Relaxed surfaces of Ba2MgTeO6 (Fm-3m)

Miller indices refer to the conventional cell with roughly a = 8.1 Å. A slab's termination, or an adsorbate's site, needn't be the most stable one. Unless it was free, the lattice is the bulk crystal's, which may come from another functional.

A (111) slab (12 Ba, 6 Mg, 36 O and 6 Te atoms), relaxed in r2SCAN+rVV10:
60
Lattice="5.7322 0 0 0 9.9285 0 0 0 29.841" pbc="T T F"
Mg 0 0.009 8.451
O 1.522 0.863 9.001
O 4.21 0.863 9.001
O 2.866 3.231 9.147
Ba 0 3.504 9.065
Ba 2.866 8.059 9.13
O 0 8.208 9.077
O 1.369 5.856 9.211
O 4.363 5.856 9.211
Te 2.866 1.665 10.151
Te 0 6.621 10.243
O 2.866 0.054 11.238
O 1.468 2.397 11.315
O 4.265 2.397 11.315
Ba 2.866 4.931 11.327
O 0 5.044 11.41
O 1.357 7.472 11.36
O 4.375 7.472 11.36
Ba 0 0.018 11.518
Mg 0 3.32 12.568
Mg 2.866 8.258 12.589
Ba 2.866 1.675 13.721
Ba 0 6.599 13.746
O 0 1.583 13.812
O 1.498 4.16 13.81
O 4.234 4.16 13.81
O 2.866 6.544 13.798
O 1.373 9.15 13.799
O 4.359 9.15 13.799
Te 0 0 14.92
Te 2.866 4.964 14.92
O 1.373 0.778 16.042
O 4.359 0.778 16.042
O 2.866 3.384 16.043
O 1.498 5.768 16.03
O 4.234 5.768 16.03
O 0 8.345 16.029
Ba 0 3.329 16.095
Ba 2.866 8.253 16.12
Mg 2.866 1.67 17.252
Mg 0 6.608 17.273
Ba 0 9.91 18.323
O 0 4.885 18.431
O 1.357 2.456 18.481
O 4.375 2.456 18.481
Ba 2.866 4.997 18.514
O 1.468 7.532 18.526
O 4.265 7.532 18.526
O 2.866 9.874 18.602
Te 0 3.308 19.598
Te 2.866 8.263 19.69
O 1.369 4.072 20.63
O 4.363 4.072 20.63
Ba 2.866 1.87 20.711
O 2.866 6.698 20.694
O 0 1.721 20.764
Ba 0 6.424 20.776
O 1.522 9.065 20.84
O 4.21 9.065 20.84
Mg 0 9.919 21.39

A (111) slab (6 Ba, 3 Mg, 18 O and 3 Te atoms), relaxed in r2SCAN+rVV10 with the first 10 atoms held:
30
Lattice="5.7322 0 0 -2.8661 4.9642 0 0 0 28.6709" pbc="T T F"
Mg 0 3.309 12.58
O 0 1.581 13.803
Ba 2.866 1.655 13.75
O -1.497 4.174 13.803
O 1.497 4.174 13.803
Te 0 0 14.92
O 1.369 0.79 16.038
O 4.363 0.79 16.038
O 2.866 3.384 16.038
Ba 0 3.309 16.091
Mg 0 0 8.238
O 1.498 0.865 9.01
O 4.234 0.865 9.01
O 2.866 3.234 9.01
Ba 0 3.309 9.115
Te 2.866 1.655 10.147
O 2.866 0.046 11.238
O 1.473 2.459 11.238
O 4.259 2.459 11.238
Ba 0 0 11.55
Mg 2.866 1.655 17.363
O -1.366 2.521 18.434
O 1.366 2.521 18.434
O 0 4.887 18.434
Ba 0 0 18.577
Te 0 3.309 19.616
O 0 1.732 20.659
O -1.366 4.098 20.659
O 1.366 4.098 20.659
Ba 2.866 1.655 20.893

A (110) slab (8 Ba, 4 Mg, 24 O and 4 Te atoms), relaxed in r2SCAN+rVV10:
40
Lattice="5.7322 0 0 0 8.1066 0 0 0 27.1359" pbc="T T F"
O 1.43 0 8.025
O 4.302 0 8.025
Te 2.866 0 9.196
Ba 0 1.86 9.175
Ba 0 6.246 9.175
O 2.866 2.041 9.302
O 2.866 6.066 9.302
Mg 2.866 4.053 9.611
O 1.517 0 10.673
O 4.216 0 10.673
O 1.317 4.053 10.721
O 4.415 4.053 10.721
Mg 0 0 12.137
Ba 2.866 1.97 12.137
O 0 2.121 12.108
Te 0 4.053 12.114
O 0 5.985 12.108
Ba 2.866 6.136 12.137
O 1.379 4.053 13.467
O 4.353 4.053 13.467
O 1.487 0 13.669
O 4.245 0 13.669
Te 2.866 0 15.021
O 2.866 1.932 15.028
Ba 0 2.083 14.999
Mg 2.866 4.053 14.999
Ba 0 6.024 14.999
O 2.866 6.174 15.028
O 1.549 0 16.415
O 4.183 0 16.415
O 1.35 4.053 16.463
O 4.383 4.053 16.463
Mg 0 0 17.525
O 0 2.013 17.834
O 0 6.094 17.834
Te 0 4.053 17.94
Ba 2.866 2.193 17.961
Ba 2.866 5.914 17.961
O 1.436 4.053 19.111
O 4.296 4.053 19.111

A (100) slab (6 Ba, 3 Mg, 18 O and 3 Te atoms), relaxed in r2SCAN+rVV10 with the first 10 atoms held:
30
Lattice="5.7322 0 0 0 5.7322 0 0 0 26.024" pbc="T T F"
Te 0 0 11.953
O 1.369 1.369 11.953
O 4.363 1.369 11.953
Mg 2.866 2.866 11.953
O 1.369 4.363 11.953
O 4.363 4.363 11.953
O 0 0 13.889
Ba 2.866 0 13.98
Ba 0 2.866 13.98
O 2.866 2.866 14.071
Mg 0 0 7.927
O 1.52 1.52 7.912
O 4.212 1.52 7.912
O 1.52 4.212 7.912
O 4.212 4.212 7.912
Te 2.866 2.866 8.024
Ba 2.866 0 9.894
Ba 0 2.866 9.894
O 2.866 2.866 9.911
O 0 0 9.997
O 1.5 1.5 16.021
O 4.232 1.5 16.021
Te 2.866 2.866 16.009
O 1.5 4.232 16.021
O 4.232 4.232 16.021
Mg 0 0 16.121
Ba 2.866 0 17.981
Ba 0 2.866 17.981
O 2.866 2.866 17.952
O 0 0 18.142

A (311) slab (20 Ba, 10 Mg, 60 O and 10 Te atoms), relaxed in r2SCAN+rVV10:
100
Lattice="5.7322 0 0 0 19.0116 0 0 0 28.0211" pbc="T T F"
Te 0 2.423 7.597
O 0.765 12.526 8.354
O 4.967 12.526 8.354
O 1.455 3.146 8.484
O 4.277 3.146 8.484
Ba 0 17.223 8.501
O 0 0.827 8.572
O 2.866 17.416 8.583
O 0 7.863 8.678
Ba 2.866 8.017 8.666
Mg 2.866 4.426 9.303
Mg 0 13.995 9.365
Ba 0 10.42 9.625
Ba 2.866 0.873 9.696
O 2.866 10.216 9.669
O 1.458 15.297 9.677
O 4.274 15.297 9.677
O 1.417 5.728 9.771
O 4.315 5.728 9.771
Te 0 6.926 10.323
Ba 2.866 12.697 10.3
Te 2.866 16.483 10.254
O 1.458 17.764 10.836
O 4.275 17.764 10.836
O 2.866 3.428 11.028
Ba 0 3.564 10.997
O 1.372 8.109 11.036
O 4.36 8.109 11.036
O 0 13.033 11.081
Mg 2.866 9.563 11.533
Mg 0 18.922 11.743
O 2.866 15.697 12.002
O 1.484 1.36 12.064
O 4.248 1.36 12.064
O 0 6.014 12.083
Ba 2.866 6.103 12.211
O 1.361 10.923 12.17
O 4.371 10.923 12.17
Ba 0 15.557 12.209
Te 2.866 2.562 12.752
Te 0 12.151 12.764
Ba 0 8.671 13.343
O 1.496 3.787 13.361
O 4.236 3.787 13.361
O 1.36 13.357 13.425
O 4.373 13.357 13.425
O 0 18.118 13.519
Ba 2.866 18.079 13.46
O 2.866 8.697 13.572
Mg 0 5.185 14.011
Mg 2.866 14.691 14.011
O 2.866 1.673 14.449
O 0 11.263 14.502
Ba 2.866 11.302 14.561
O 1.36 16.024 14.596
O 4.373 16.024 14.596
Ba 0 1.699 14.678
O 1.496 6.583 14.66
O 4.236 6.583 14.66
Te 2.866 7.808 15.269
Te 0 17.231 15.257
Ba 2.866 4.266 15.81
Ba 0 13.824 15.812
O 0 4.356 15.938
O 1.361 18.459 15.851
O 4.371 18.459 15.851
O 1.484 9.01 15.957
O 4.248 9.01 15.957
O 2.866 13.684 16.019
Mg 0 10.459 16.278
Mg 2.866 0.807 16.488
O 0 16.349 16.94
O 1.372 2.261 16.985
O 4.36 2.261 16.985
Ba 0 6.806 17.024
O 2.866 6.942 16.993
O 1.458 11.617 17.185
O 4.275 11.617 17.185
Te 0 3.444 17.698
Ba 2.866 16.685 17.721
Te 2.866 12.899 17.768
O 1.417 4.642 18.25
O 4.315 4.642 18.25
Ba 2.866 9.497 18.325
O 1.458 14.084 18.344
O 4.274 14.084 18.344
O 2.866 0.154 18.352
Ba 0 18.961 18.396
Mg 2.866 5.944 18.718
Mg 0 15.387 18.656
O 0 2.507 19.343
Ba 2.866 2.353 19.355
O 0 9.543 19.449
O 2.866 11.966 19.438
O 1.455 7.224 19.537
O 4.277 7.224 19.537
Ba 0 12.158 19.52
O 0.765 16.855 19.667
O 4.967 16.855 19.667
Te 0 7.947 20.424

A (210) slab (12 Ba, 6 Mg, 36 O and 6 Te atoms), relaxed in r2SCAN+rVV10 with the first 30 atoms held:
60
Lattice="8.1066 0 0 -4.0533 9.0634 0 0 0 27.4606" pbc="T T F"
O 0 0.947 11.363
O -2.117 5.438 11.444
Mg 0 5.438 11.444
O 2.117 5.438 11.444
Te 4.053 5.438 11.444
O 4.053 0.866 11.525
O 4.053 7.169 12.31
Ba 2.027 2.719 12.35
Ba 6.08 2.719 12.35
O 0 7.332 12.391
O 4.053 4.572 13.176
Mg 0 0 13.257
O 2.117 0 13.257
Te 4.053 0 13.257
O 5.989 0 13.257
O 0 4.491 13.338
O 4.053 1.731 14.123
O 0 1.894 14.204
Ba -2.027 6.344 14.163
Ba 2.027 6.344 14.163
O 0 8.198 14.988
Te 0 3.625 15.069
O 1.936 3.625 15.069
Mg 4.053 3.625 15.069
O 6.171 3.625 15.069
O 4.053 8.116 15.151
O 0 5.357 15.935
Ba 2.027 0.906 15.976
Ba 6.08 0.906 15.976
O 4.053 5.519 16.016
O 0 2.911 8.029
O 0 0.085 8.846
Ba -1.847 4.614 8.846
Ba 1.847 4.614 8.846
O 0 6.234 9.538
Te 0 1.799 9.559
O 2.046 1.861 9.631
O 6.061 1.861 9.631
O 4.053 6.25 9.715
Mg 4.053 1.928 9.92
Ba -2.082 8.127 10.442
Ba 2.082 8.127 10.442
O 4.053 3.734 10.536
O 0 3.498 10.582
O -2.069 7.206 16.826
O 2.069 7.206 16.826
Mg 0 7.391 16.757
O 4.053 2.75 16.908
O 0 2.822 16.858
Te 4.053 7.265 16.92
O 4.053 9.01 17.611
Ba 2.157 4.621 17.838
Ba 5.95 4.621 17.838
O 4.053 0.135 17.862
Mg 0 1.6 18.456
O 4.053 6.306 18.523
O 2.09 1.875 18.641
Te 4.053 1.871 18.587
O 6.017 1.875 18.641
O 4.053 3.419 19.594
